Relaxed surfaces of CrAu5 (Cmmm)

Miller indices refer to the conventional cell with roughly a = 4.1 Å, b = 12.5 Å, c = 4.1 Å. A slab's termination, or an adsorbate's site, needn't be the most stable one. Unless it was free, the lattice is the bulk crystal's, which may come from another functional.

A (131) slab (40 Au and 8 Cr atoms), relaxed in r2SCAN:
48
Lattice="5.7781 0 0 2.6007 15.0997 0 0 0 21.4216" pbc="T T F"
Au 3.059 1.786 7.135
Au 5.93 1.784 7.129
Au 4.444 4.252 7.13
Au 5.852 6.759 7.145
Au 4.359 9.336 7.135
Au 7.231 9.333 7.129
Au 5.745 11.802 7.13
Au 7.152 14.309 7.145
Cr 1.558 4.282 7.184
Au 2.946 6.779 7.16
Cr 2.858 11.832 7.184
Au 4.247 14.329 7.16
Au 1.611 2.583 9.523
Cr 4.502 2.596 9.473
Au 3.007 5.077 9.52
Au 5.895 5.083 9.514
Au 2.912 10.133 9.523
Cr 5.802 10.146 9.473
Au 4.307 12.627 9.52
Au 7.196 12.633 9.514
Au 0.219 0.122 9.574
Au 3.097 0.118 9.574
Au 1.519 7.672 9.574
Au 4.397 7.668 9.574
Au 3.066 3.386 11.847
Au 5.944 3.382 11.848
Au 4.366 10.936 11.847
Au 7.244 10.932 11.848
Cr 1.661 0.908 11.948
Au 4.551 0.921 11.899
Au 1.568 5.971 11.907
Au 4.456 5.977 11.901
Cr 2.961 8.458 11.948
Au 5.852 8.471 11.899
Au 2.868 13.521 11.907
Au 5.757 13.526 11.901
Cr 5.905 6.772 14.237
Cr 7.205 14.322 14.237
Au 3.104 1.718 14.287
Au 6.01 1.721 14.292
Au 1.611 4.295 14.277
Au 4.517 4.275 14.262
Au 3.019 6.802 14.291
Au 4.404 9.268 14.287
Au 7.311 9.271 14.292
Au 2.912 11.845 14.277
Au 5.817 11.824 14.262
Au 4.319 14.352 14.291
